Relaxed structures: Fd-3m SrPd2(110) on Pnma MoO3(100)

2 cells of SrPd2(110) on 6 of MoO3(100), with [001] along [001]; the film is strained by −0.2% and −0.4% in the plane and +0.5% along its normal. The learned potential PET-MAD placed the film on the substrate, for up to three pairs of terminations. DFT then relaxed up to 6 Å on each side of the interface, with the rest of the substrate held and the rest of the film rigid, and the same atoms of each slab alone.

The interface (36 Mo, 108 O, 40 Pd and 20 Sr atoms), relaxed in r2SCAN+rVV10:
204
Lattice="0 7.8029 0 -11.0606 0 0 0 0 48" pbc="T T F"
O -10.141 0.112 6.927
O -6.455 0.112 6.927
O -2.768 0.112 6.927
O -10.141 4.014 6.927
O -6.455 4.014 6.927
O -2.768 4.014 6.927
Mo -10.141 0.282 8.583
Mo -6.454 0.282 8.583
Mo -2.768 0.282 8.583
Mo -10.141 4.184 8.583
Mo -6.454 4.184 8.583
Mo -2.768 4.184 8.583
O -10.143 2.015 8.8
O -6.456 2.015 8.8
O -2.769 2.015 8.8
O -10.143 5.917 8.8
O -6.456 5.917 8.8
O -2.769 5.917 8.8
O -8.299 3.886 9.124
O -4.612 3.886 9.124
O -0.925 3.886 9.124
O -8.299 7.787 9.124
O -4.612 7.787 9.124
O -0.925 7.787 9.124
O -10.143 0.001 10.961
O -6.456 0.001 10.961
O -2.77 0.001 10.961
O -10.143 3.903 10.961
O -6.456 3.903 10.961
O -2.77 3.903 10.961
O -8.3 1.88 11.261
O -4.614 1.88 11.261
O -0.927 1.88 11.261
O -8.3 5.781 11.261
O -4.614 5.781 11.261
O -0.927 5.781 11.261
Mo -8.297 3.609 11.489
Mo -4.61 3.609 11.489
Mo -0.923 3.609 11.489
Mo -8.297 7.51 11.489
Mo -4.61 7.51 11.489
Mo -0.923 7.51 11.489
O -8.296 3.767 13.154
O -4.609 3.767 13.154
O -0.922 3.767 13.154
O -8.296 7.669 13.154
O -4.609 7.669 13.154
O -0.922 7.669 13.154
O -10.139 1.817 13.749
O -6.452 1.817 13.749
O -2.765 1.817 13.749
O -10.139 5.718 13.749
O -6.452 5.718 13.749
O -2.765 5.718 13.749
Mo -10.139 1.651 15.415
Mo -6.452 1.651 15.415
Mo -2.765 1.651 15.415
Mo -10.139 5.553 15.415
Mo -6.452 5.553 15.415
Mo -2.765 5.553 15.415
O -10.139 3.819 15.637
O -6.452 3.819 15.637
O -2.765 3.819 15.637
O -10.139 7.721 15.637
O -6.452 7.721 15.637
O -2.765 7.721 15.637
O -8.296 1.95 15.945
O -4.609 1.95 15.945
O -0.922 1.95 15.945
O -8.296 5.852 15.945
O -4.609 5.852 15.945
O -0.922 5.852 15.945
O -10.139 1.951 17.765
O -6.452 1.951 17.765
O -2.765 1.951 17.765
O -10.139 5.853 17.765
O -6.452 5.853 17.765
O -2.765 5.853 17.765
O -8.296 0.082 18.074
O -4.609 0.082 18.074
O -0.922 0.082 18.074
O -8.296 3.984 18.074
O -4.609 3.984 18.074
O -0.922 3.984 18.074
Mo -8.296 2.25 18.296
Mo -4.609 2.25 18.296
Mo -0.922 2.25 18.296
Mo -8.296 6.152 18.296
Mo -4.609 6.152 18.296
Mo -0.922 6.152 18.296
O -8.296 2.085 19.962
O -4.609 2.085 19.962
O -0.922 2.085 19.962
O -8.296 5.986 19.962
O -4.609 5.986 19.962
O -0.922 5.986 19.962
O -10.139 0.134 20.557
O -6.452 0.134 20.557
O -2.765 0.134 20.557
O -10.139 4.035 20.557
O -6.452 4.035 20.557
O -2.765 4.035 20.557
Mo -10.144 0.241 22.219
Mo -2.761 0.242 22.22
Mo -6.453 0.257 22.22
Mo -10.134 4.143 22.217
Mo -2.77 4.144 22.217
Mo -6.451 4.167 22.215
O -6.452 2.035 22.446
O -6.451 5.941 22.409
O -10.153 2.032 22.456
O -2.752 2.032 22.456
O -10.158 5.928 22.453
O -2.746 5.929 22.452
O -8.307 0.059 22.84
O -4.597 0.059 22.841
O -8.301 3.987 22.837
O -4.601 3.985 22.837
O -0.923 0.062 22.885
O -0.922 3.967 22.901
O -6.453 7.686 24.526
O -6.45 4.001 24.572
O -10.12 0.002 24.694
O -10.113 3.9 24.698
O -2.789 3.904 24.7
O -2.787 7.801 24.696
O -8.187 1.955 24.912
O -4.715 1.956 24.918
O -0.923 1.957 25.013
Mo -0.92 3.813 25.031
Mo -0.922 0.038 25.1
Mo -8.252 3.769 25.084
Mo -4.648 3.772 25.088
Mo -8.258 7.743 25.092
Mo -4.649 7.743 25.092
O -8.337 5.852 25.196
O -4.569 5.852 25.196
O -0.917 5.86 25.219
O -8.149 0.231 26.835
O -4.763 0.225 26.838
O -0.936 0.112 26.888
O -8.25 3.742 26.857
O -4.645 3.745 26.861
O -0.924 3.888 26.886
Sr -10.063 5.647 26.983
Sr -2.826 5.666 26.971
Sr -6.451 2.086 27.84
Sr -0.973 2.069 28.484
Pd -7.869 7.048 28.899
Pd -5.141 7.029 28.887
Pd -10.71 7.126 29.3
Pd -2.324 7.131 29.318
Pd -9.193 1.205 30.3
Pd -3.847 1.207 30.297
Pd -0.985 4.985 30.292
Pd -6.517 5.136 30.289
Sr -9.255 5.802 31.407
Sr -3.78 5.797 31.408
Sr -6.515 0.263 31.487
Pd -10.671 3.034 31.608
Pd -2.364 3.033 31.605
Pd -7.874 3.109 31.622
Pd -5.161 3.11 31.621
Sr -0.983 0.206 31.738
Pd -9.259 1.134 33.019
Pd -3.775 1.134 33.018
Pd -0.987 4.988 33.018
Pd -6.518 5.056 33.019
Sr -6.516 2.107 34.362
Sr -0.986 2.107 34.362
Sr -9.281 4.06 34.362
Sr -3.751 4.06 34.362
Pd -10.663 6.984 34.362
Pd -7.9 6.986 34.363
Pd -5.133 6.984 34.362
Pd -2.369 6.986 34.363
Pd -9.282 1.133 35.754
Pd -3.752 1.133 35.754
Pd -6.516 5.035 35.753
Pd -0.986 5.035 35.753
Sr -6.519 0.203 37.141
Sr -0.988 0.203 37.141
Pd -10.665 3.085 37.139
Pd -7.898 3.085 37.139
Pd -5.134 3.085 37.139
Pd -2.368 3.085 37.139
Sr -9.282 5.966 37.141
Sr -3.752 5.966 37.141
Pd -9.28 1.188 38.468
Pd -3.75 1.188 38.468
Pd -6.513 4.982 38.47
Pd -0.983 4.982 38.47
Pd -10.661 6.987 39.713
Pd -7.898 6.988 39.714
Pd -5.13 6.987 39.713
Pd -2.368 6.988 39.714
Sr -6.513 1.923 40.26
Sr -0.982 1.923 40.26
Sr -9.28 4.247 40.257
Sr -3.749 4.247 40.257
Pd -9.278 1.092 41.1
Pd -3.748 1.092 41.1
Pd -6.515 5.084 41.101
Pd -0.985 5.084 41.101

The strained slab of Fd-3m SrPd2(110) alone (40 Pd and 20 Sr atoms), relaxed in r2SCAN+rVV10:
60
Lattice="0 7.8029 0 -11.0606 0 0 0 0 25.6" pbc="T T F"
Sr -6.522 1.829 6.628
Sr -0.992 1.831 6.63
Sr -9.286 4.333 6.609
Sr -3.758 4.333 6.609
Pd -10.671 6.975 6.995
Pd -7.905 6.976 6.995
Pd -5.14 6.976 6.995
Pd -2.374 6.975 6.995
Pd -9.288 1.248 8.042
Pd -3.757 1.248 8.041
Pd -6.523 4.897 8.04
Pd -0.992 4.896 8.038
Pd -10.671 3.072 9.46
Pd -7.906 3.072 9.459
Pd -5.141 3.072 9.459
Pd -2.376 3.072 9.46
Sr -6.523 0.156 9.572
Sr -0.993 0.155 9.572
Sr -9.289 5.984 9.569
Sr -3.758 5.984 9.569
Pd -9.289 1.131 10.873
Pd -3.759 1.131 10.873
Pd -6.524 5.011 10.873
Pd -0.994 5.011 10.873
Sr -6.524 2.094 12.274
Sr -0.994 2.094 12.274
Sr -9.289 4.046 12.274
Sr -3.759 4.046 12.274
Pd -10.671 6.97 12.274
Pd -7.907 6.973 12.275
Pd -5.14 6.97 12.274
Pd -2.377 6.973 12.275
Pd -9.289 1.119 13.666
Pd -3.759 1.119 13.666
Pd -6.524 5.021 13.665
Pd -0.994 5.021 13.665
Sr -6.526 0.189 15.053
Sr -0.996 0.189 15.053
Pd -10.672 3.071 15.051
Pd -7.906 3.072 15.051
Pd -5.142 3.071 15.051
Pd -2.376 3.072 15.051
Sr -9.29 5.953 15.053
Sr -3.76 5.953 15.053
Pd -9.288 1.174 16.38
Pd -3.758 1.174 16.38
Pd -6.521 4.969 16.382
Pd -0.991 4.969 16.382
Pd -10.668 6.974 17.625
Pd -7.905 6.974 17.626
Pd -5.138 6.974 17.625
Pd -2.375 6.974 17.626
Sr -6.52 1.91 18.172
Sr -0.99 1.91 18.172
Sr -9.287 4.234 18.169
Sr -3.757 4.234 18.169
Pd -9.286 1.078 19.012
Pd -3.756 1.078 19.012
Pd -6.523 5.071 19.013
Pd -0.993 5.071 19.013

The interface (36 Mo, 108 O, 40 Pd and 20 Sr atoms), relaxed in r2SCAN+rVV10:
204
Lattice="0 7.8029 0 -11.0606 0 0 0 0 48" pbc="T T F"
O -10.141 0.112 6.808
O -6.455 0.112 6.808
O -2.768 0.112 6.808
O -10.141 4.014 6.808
O -6.455 4.014 6.808
O -2.768 4.014 6.808
Mo -10.141 0.282 8.464
Mo -6.454 0.282 8.464
Mo -2.768 0.282 8.464
Mo -10.141 4.184 8.464
Mo -6.454 4.184 8.464
Mo -2.768 4.184 8.464
O -10.143 2.015 8.681
O -6.456 2.015 8.681
O -2.769 2.015 8.681
O -10.143 5.917 8.681
O -6.456 5.917 8.681
O -2.769 5.917 8.681
O -8.299 3.886 9.005
O -4.612 3.886 9.005
O -0.925 3.886 9.005
O -8.299 7.787 9.005
O -4.612 7.787 9.005
O -0.925 7.787 9.005
O -10.143 0.001 10.842
O -6.456 0.001 10.842
O -2.77 0.001 10.842
O -10.143 3.903 10.842
O -6.456 3.903 10.842
O -2.77 3.903 10.842
O -8.3 1.88 11.142
O -4.614 1.88 11.142
O -0.927 1.88 11.142
O -8.3 5.781 11.142
O -4.614 5.781 11.142
O -0.927 5.781 11.142
Mo -8.297 3.609 11.37
Mo -4.61 3.609 11.37
Mo -0.923 3.609 11.37
Mo -8.297 7.51 11.37
Mo -4.61 7.51 11.37
Mo -0.923 7.51 11.37
O -8.296 3.767 13.035
O -4.609 3.767 13.035
O -0.922 3.767 13.035
O -8.296 7.669 13.035
O -4.609 7.669 13.035
O -0.922 7.669 13.035
O -10.139 1.817 13.629
O -6.452 1.817 13.629
O -2.765 1.817 13.629
O -10.139 5.718 13.629
O -6.452 5.718 13.629
O -2.765 5.718 13.629
Mo -10.139 1.651 15.295
Mo -6.452 1.651 15.295
Mo -2.765 1.651 15.295
Mo -10.139 5.553 15.295
Mo -6.452 5.553 15.295
Mo -2.765 5.553 15.295
O -10.139 3.819 15.518
O -6.452 3.819 15.518
O -2.765 3.819 15.518
O -10.139 7.721 15.518
O -6.452 7.721 15.518
O -2.765 7.721 15.518
O -8.296 1.95 15.826
O -4.609 1.95 15.826
O -0.922 1.95 15.826
O -8.296 5.852 15.826
O -4.609 5.852 15.826
O -0.922 5.852 15.826
O -10.139 1.951 17.646
O -6.452 1.951 17.646
O -2.765 1.951 17.646
O -10.139 5.853 17.646
O -6.452 5.853 17.646
O -2.765 5.853 17.646
O -8.296 0.082 17.954
O -4.609 0.082 17.954
O -0.922 0.082 17.954
O -8.296 3.984 17.954
O -4.609 3.984 17.954
O -0.922 3.984 17.954
Mo -8.296 2.25 18.177
Mo -4.609 2.25 18.177
Mo -0.922 2.25 18.177
Mo -8.296 6.152 18.177
Mo -4.609 6.152 18.177
Mo -0.922 6.152 18.177
O -8.296 2.085 19.843
O -4.609 2.085 19.843
O -0.922 2.085 19.843
O -8.296 5.986 19.843
O -4.609 5.986 19.843
O -0.922 5.986 19.843
O -10.139 0.134 20.438
O -6.452 0.134 20.438
O -2.765 0.134 20.438
O -10.139 4.035 20.438
O -6.452 4.035 20.438
O -2.765 4.035 20.438
Mo -10.139 0.227 22.099
Mo -6.461 0.267 22.1
Mo -2.756 0.267 22.099
Mo -10.139 4.149 22.095
Mo -6.451 4.178 22.099
Mo -2.767 4.178 22.1
O -10.139 2.02 22.341
O -6.477 2.035 22.309
O -2.74 2.034 22.312
O -10.147 5.939 22.318
O -6.404 5.948 22.325
O -2.808 5.946 22.326
O -8.291 0.037 22.737
O -0.929 0.03 22.741
O -4.608 3.916 22.716
O -8.29 4.009 22.706
O -0.931 4.008 22.712
O -4.606 0.11 22.753
O -6.423 3.863 24.414
O -2.799 3.861 24.43
O -6.439 0.047 24.528
O -10.135 3.976 24.533
O -2.781 0.053 24.553
O -10.135 7.723 24.569
O -8.366 1.944 24.809
O -0.847 1.943 24.81
O -4.597 5.882 24.761
Mo -4.614 3.732 24.926
Mo -8.293 3.836 24.929
Mo -0.917 3.835 24.925
Mo -8.302 0.035 24.998
Mo -0.908 0.035 24.998
Mo -4.612 7.683 24.951
O -4.615 1.93 25.094
O -8.181 5.876 25.096
O -1.027 5.875 25.084
O -4.631 4.204 26.632
O -8.015 3.74 26.665
O -1.193 3.747 26.663
O -8.194 0.178 26.81
O -1.013 0.179 26.807
O -4.628 7.525 26.775
Sr -2.588 5.777 27.063
Sr -6.696 5.793 27.153
Pd -7.479 1.991 27.923
Pd -1.712 2.003 27.919
Sr -10.14 0.517 28.592
Sr -4.583 0.969 28.85
Pd -8.753 3.92 29.245
Pd -0.392 3.917 29.232
Pd -5.929 3.789 29.271
Pd -3.221 3.804 29.276
Pd -4.581 5.89 30.422
Pd -1.791 1.893 30.548
Pd -10.104 5.881 30.503
Pd -7.36 1.889 30.551
Sr -7.34 5.1 31.574
Sr -1.809 5.116 31.553
Sr -10.11 2.891 31.733
Pd -8.737 0.026 31.848
Pd -5.941 0.038 31.84
Pd -3.213 0.041 31.836
Sr -4.572 2.945 31.847
Pd -0.414 0.03 31.85
Pd -7.345 1.977 33.242
Pd -1.809 1.978 33.241
Pd -10.107 5.88 33.235
Pd -4.575 5.89 33.214
Sr -10.106 1.001 34.571
Sr -4.576 1.001 34.571
Pd -8.723 3.927 34.57
Pd -5.959 3.925 34.571
Pd -3.192 3.927 34.57
Pd -0.429 3.925 34.571
Sr -7.341 6.852 34.571
Sr -1.811 6.852 34.571
Pd -7.341 1.975 35.962
Pd -1.811 1.975 35.962
Pd -10.106 5.877 35.962
Pd -4.576 5.877 35.962
Sr -10.108 2.935 37.313
Sr -4.578 2.935 37.313
Sr -7.342 4.934 37.32
Sr -1.812 4.934 37.32
Pd -8.728 0.012 37.366
Pd -5.954 0.012 37.365
Pd -3.197 0.012 37.366
Pd -0.424 0.012 37.365
Pd -7.339 1.932 38.659
Pd -1.809 1.932 38.659
Pd -10.104 5.971 38.797
Pd -4.573 5.971 38.797
Pd -8.728 3.953 39.917
Pd -5.95 3.954 39.919
Pd -3.198 3.953 39.917
Pd -0.419 3.954 39.919
Sr -10.102 1.243 40.345
Sr -4.572 1.243 40.345
Sr -7.338 6.622 40.347
Sr -1.808 6.622 40.347
Pd -7.336 1.97 41.275
Pd -1.806 1.97 41.275

The strained slab of Fd-3m SrPd2(110) alone (40 Pd and 20 Sr atoms), relaxed in r2SCAN+rVV10:
60
Lattice="0 7.8029 0 -11.0606 0 0 0 0 26.88" pbc="T T F"
Pd -7.354 1.863 6.724
Pd -1.824 1.863 6.724
Sr -10.119 1.15 7.678
Sr -4.589 1.148 7.679
Sr -7.351 6.569 7.66
Sr -1.826 6.569 7.66
Pd -8.742 3.867 8.082
Pd -5.966 3.867 8.082
Pd -3.213 3.867 8.082
Pd -0.437 3.867 8.082
Pd -10.12 5.904 9.222
Pd -4.59 5.903 9.223
Pd -7.355 1.85 9.34
Pd -1.825 1.85 9.34
Pd -8.74 7.752 10.638
Pd -5.971 7.752 10.639
Pd -3.21 7.752 10.639
Pd -0.441 7.752 10.638
Sr -10.121 2.867 10.681
Sr -4.591 2.867 10.681
Sr -7.355 4.867 10.67
Sr -1.826 4.867 10.67
Pd -10.121 5.818 12.043
Pd -4.591 5.817 12.043
Pd -7.356 1.897 12.062
Pd -1.826 1.897 12.062
Sr -10.121 0.929 13.428
Sr -4.591 0.929 13.428
Pd -8.738 3.855 13.428
Pd -5.975 3.853 13.428
Pd -3.208 3.855 13.428
Pd -0.444 3.853 13.428
Sr -7.356 6.78 13.428
Sr -1.826 6.78 13.428
Pd -7.357 1.903 14.819
Pd -1.826 1.903 14.819
Pd -10.122 5.805 14.819
Pd -4.591 5.805 14.819
Sr -10.123 2.864 16.171
Sr -4.593 2.864 16.171
Sr -7.357 4.862 16.177
Sr -1.827 4.862 16.177
Pd -8.743 7.743 16.224
Pd -5.97 7.743 16.223
Pd -3.213 7.743 16.224
Pd -0.439 7.743 16.223
Pd -7.355 1.86 17.516
Pd -1.824 1.86 17.516
Pd -10.119 5.899 17.654
Pd -4.589 5.899 17.654
Pd -8.743 3.881 18.775
Pd -5.965 3.882 18.776
Pd -3.213 3.881 18.775
Pd -0.435 3.882 18.776
Sr -10.117 1.171 19.203
Sr -4.587 1.171 19.203
Sr -7.354 6.551 19.204
Sr -1.823 6.551 19.204
Pd -7.351 1.898 20.132
Pd -1.821 1.898 20.132

The interface (36 Mo, 108 O, 40 Pd and 20 Sr atoms), relaxed in r2SCAN+rVV10:
204
Lattice="0 7.8029 0 -11.0606 0 0 0 0 48" pbc="T T F"
O -10.141 0.112 7.131
O -6.455 0.112 7.131
O -2.768 0.112 7.131
O -10.141 4.014 7.131
O -6.455 4.014 7.131
O -2.768 4.014 7.131
Mo -10.141 0.282 8.788
Mo -6.454 0.282 8.788
Mo -2.768 0.282 8.788
Mo -10.141 4.184 8.788
Mo -6.454 4.184 8.788
Mo -2.768 4.184 8.788
O -10.143 2.015 9.004
O -6.456 2.015 9.004
O -2.769 2.015 9.004
O -10.143 5.917 9.004
O -6.456 5.917 9.004
O -2.769 5.917 9.004
O -8.299 3.886 9.329
O -4.612 3.886 9.329
O -0.925 3.886 9.329
O -8.299 7.787 9.329
O -4.612 7.787 9.329
O -0.925 7.787 9.329
O -10.143 0.001 11.166
O -6.456 0.001 11.166
O -2.77 0.001 11.166
O -10.143 3.903 11.166
O -6.456 3.903 11.166
O -2.77 3.903 11.166
O -8.3 1.88 11.465
O -4.614 1.88 11.465
O -0.927 1.88 11.465
O -8.3 5.781 11.465
O -4.614 5.781 11.465
O -0.927 5.781 11.465
Mo -8.297 3.609 11.693
Mo -4.61 3.609 11.693
Mo -0.923 3.609 11.693
Mo -8.297 7.51 11.693
Mo -4.61 7.51 11.693
Mo -0.923 7.51 11.693
O -8.296 3.767 13.358
O -4.609 3.767 13.358
O -0.922 3.767 13.358
O -8.296 7.669 13.358
O -4.609 7.669 13.358
O -0.922 7.669 13.358
O -10.139 1.817 13.953
O -6.452 1.817 13.953
O -2.765 1.817 13.953
O -10.139 5.718 13.953
O -6.452 5.718 13.953
O -2.765 5.718 13.953
Mo -10.139 1.651 15.619
Mo -6.452 1.651 15.619
Mo -2.765 1.651 15.619
Mo -10.139 5.553 15.619
Mo -6.452 5.553 15.619
Mo -2.765 5.553 15.619
O -10.139 3.819 15.841
O -6.452 3.819 15.841
O -2.765 3.819 15.841
O -10.139 7.721 15.841
O -6.452 7.721 15.841
O -2.765 7.721 15.841
O -8.296 1.95 16.149
O -4.609 1.95 16.149
O -0.922 1.95 16.149
O -8.296 5.852 16.149
O -4.609 5.852 16.149
O -0.922 5.852 16.149
O -10.139 1.951 17.97
O -6.452 1.951 17.97
O -2.765 1.951 17.97
O -10.139 5.853 17.97
O -6.452 5.853 17.97
O -2.765 5.853 17.97
O -8.296 0.082 18.278
O -4.609 0.082 18.278
O -0.922 0.082 18.278
O -8.296 3.984 18.278
O -4.609 3.984 18.278
O -0.922 3.984 18.278
Mo -8.296 2.25 18.5
Mo -4.609 2.25 18.5
Mo -0.922 2.25 18.5
Mo -8.296 6.152 18.5
Mo -4.609 6.152 18.5
Mo -0.922 6.152 18.5
O -8.296 2.085 20.166
O -4.609 2.085 20.166
O -0.922 2.085 20.166
O -8.296 5.986 20.166
O -4.609 5.986 20.166
O -0.922 5.986 20.166
O -10.139 0.134 20.761
O -6.452 0.134 20.761
O -2.765 0.134 20.761
O -10.139 4.035 20.761
O -6.452 4.035 20.761
O -2.765 4.035 20.761
Mo -10.128 0.284 22.422
Mo -6.442 0.284 22.422
Mo -2.751 0.27 22.418
Mo -2.763 4.15 22.423
Mo -10.145 4.174 22.424
Mo -6.445 4.175 22.424
O -10.093 2.045 22.645
O -6.48 2.043 22.642
O -2.756 2.042 22.639
O -10.178 5.933 22.639
O -6.406 5.933 22.629
O -2.751 5.925 22.662
O -4.59 0.108 23.022
O -0.908 0.117 23.028
O -4.602 3.923 23.046
O -8.3 4 23.041
O -8.287 7.802 22.994
O -0.917 3.915 23.065
O -6.454 7.767 24.69
O -6.468 3.931 24.813
O -10.09 7.797 24.753
O -2.746 0.06 24.867
O -10.116 3.919 24.885
O -2.775 3.867 24.883
O -8.262 1.938 25.042
O -4.555 5.85 25.09
O -0.936 5.865 25.07
Mo -8.264 7.6 25.238
Mo -4.595 7.732 25.248
Mo -8.295 3.698 25.293
Mo -4.609 3.96 25.318
Mo -0.938 3.973 25.326
Mo -0.888 7.748 25.27
O -8.295 5.806 25.364
O -4.688 1.979 25.456
O -0.849 1.995 25.511
O -8.086 0.187 26.927
O -4.874 7.601 26.983
O -0.722 7.577 27.008
O -8.203 3.602 27.091
O -4.755 4.136 27.119
O -0.981 4.207 27.122
Sr -5.971 1.921 27.592
Sr -0.361 1.979 27.975
Pd -5.644 5.931 28.309
Pd -3.161 1.603 28.372
Pd -0.379 5.896 28.37
Pd -8.661 1.702 28.456
Sr -3.085 4.617 29.111
Sr -8.544 4.782 29.237
Pd -9.972 7.63 29.806
Pd -7.232 7.633 29.764
Pd -4.452 7.686 29.877
Pd -1.736 7.663 29.851
Pd -3.062 1.998 31.017
Pd -5.849 5.683 31.015
Pd -0.308 5.68 31.036
Pd -8.639 1.978 31.054
Sr -0.318 1.135 32.131
Sr -5.851 1.184 32.08
Sr -3.088 6.744 32.336
Sr -8.592 6.774 32.343
Pd -9.976 3.896 32.423
Pd -7.246 3.9 32.419
Pd -4.443 3.897 32.405
Pd -1.702 3.889 32.418
Pd -8.607 1.935 33.755
Pd -3.077 1.935 33.755
Pd -5.842 5.837 33.755
Pd -0.312 5.837 33.755
Sr -5.842 2.909 35.146
Sr -0.311 2.909 35.146
Sr -8.607 4.862 35.146
Sr -3.076 4.862 35.146
Pd -9.989 7.786 35.145
Pd -7.225 7.788 35.146
Pd -4.458 7.786 35.145
Pd -1.695 7.788 35.146
Pd -8.605 1.972 36.522
Pd -3.075 1.972 36.522
Pd -5.839 5.803 36.523
Pd -0.309 5.803 36.523
Sr -5.84 0.969 37.833
Sr -0.31 0.969 37.833
Sr -8.604 6.803 37.835
Sr -3.074 6.803 37.835
Pd -9.987 3.889 37.958
Pd -7.221 3.889 37.957
Pd -4.457 3.889 37.958
Pd -1.691 3.889 37.957
Pd -8.602 2.057 39.384
Pd -3.072 2.057 39.384
Pd -5.837 5.72 39.389
Pd -0.306 5.72 39.389
Pd -9.986 7.791 40.415
Pd -7.221 7.79 40.418
Pd -4.455 7.791 40.415
Pd -1.691 7.79 40.418
Sr -5.837 2.625 40.808
Sr -0.306 2.625 40.808
Sr -8.603 5.168 40.823
Sr -3.073 5.168 40.823

The strained slab of Fd-3m SrPd2(110) alone (40 Pd and 20 Sr atoms), relaxed in r2SCAN+rVV10:
60
Lattice="0 7.8029 0 -11.0606 0 0 0 0 25.6" pbc="T T F"
Pd -8.312 0.949 6.576
Pd -2.782 0.949 6.576
Pd -5.547 4.891 6.577
Pd -0.017 4.891 6.577
Sr -5.547 1.786 7.458
Sr -0.017 1.786 7.458
Sr -8.312 4.052 7.461
Sr -2.782 4.052 7.461
Pd -9.695 6.821 7.941
Pd -6.93 6.821 7.941
Pd -4.165 6.821 7.941
Pd -1.4 6.821 7.941
Pd -8.313 1.037 9.212
Pd -2.783 1.037 9.212
Pd -5.548 4.803 9.212
Pd -0.018 4.803 9.212
Sr -5.549 0.035 10.525
Sr -0.018 0.035 10.525
Sr -8.314 5.805 10.526
Sr -2.783 5.805 10.526
Pd -9.696 2.92 10.564
Pd -6.931 2.92 10.564
Pd -4.166 2.92 10.564
Pd -1.401 2.92 10.564
Pd -8.314 0.969 11.939
Pd -2.784 0.969 11.939
Pd -5.549 4.87 11.939
Pd -0.019 4.87 11.939
Sr -5.548 1.943 13.331
Sr -0.018 1.943 13.331
Sr -8.313 3.895 13.331
Sr -2.783 3.895 13.331
Pd -9.695 6.819 13.33
Pd -6.932 6.822 13.331
Pd -4.165 6.819 13.33
Pd -1.402 6.822 13.331
Pd -8.312 1.005 14.707
Pd -2.781 1.005 14.707
Pd -5.546 4.836 14.707
Pd -0.016 4.836 14.707
Sr -5.547 0.002 16.017
Sr -0.017 0.002 16.017
Sr -8.311 5.837 16.02
Sr -2.781 5.837 16.02
Pd -9.694 2.923 16.142
Pd -6.928 2.923 16.142
Pd -4.164 2.923 16.142
Pd -1.398 2.923 16.142
Pd -8.309 1.09 17.569
Pd -2.779 1.09 17.569
Pd -5.543 4.753 17.573
Pd -0.013 4.753 17.573
Pd -9.693 6.824 18.6
Pd -6.928 6.823 18.602
Pd -4.162 6.824 18.6
Pd -1.397 6.823 18.602
Sr -5.543 1.658 18.993
Sr -0.013 1.658 18.993
Sr -8.31 4.201 19.008
Sr -2.78 4.201 19.008
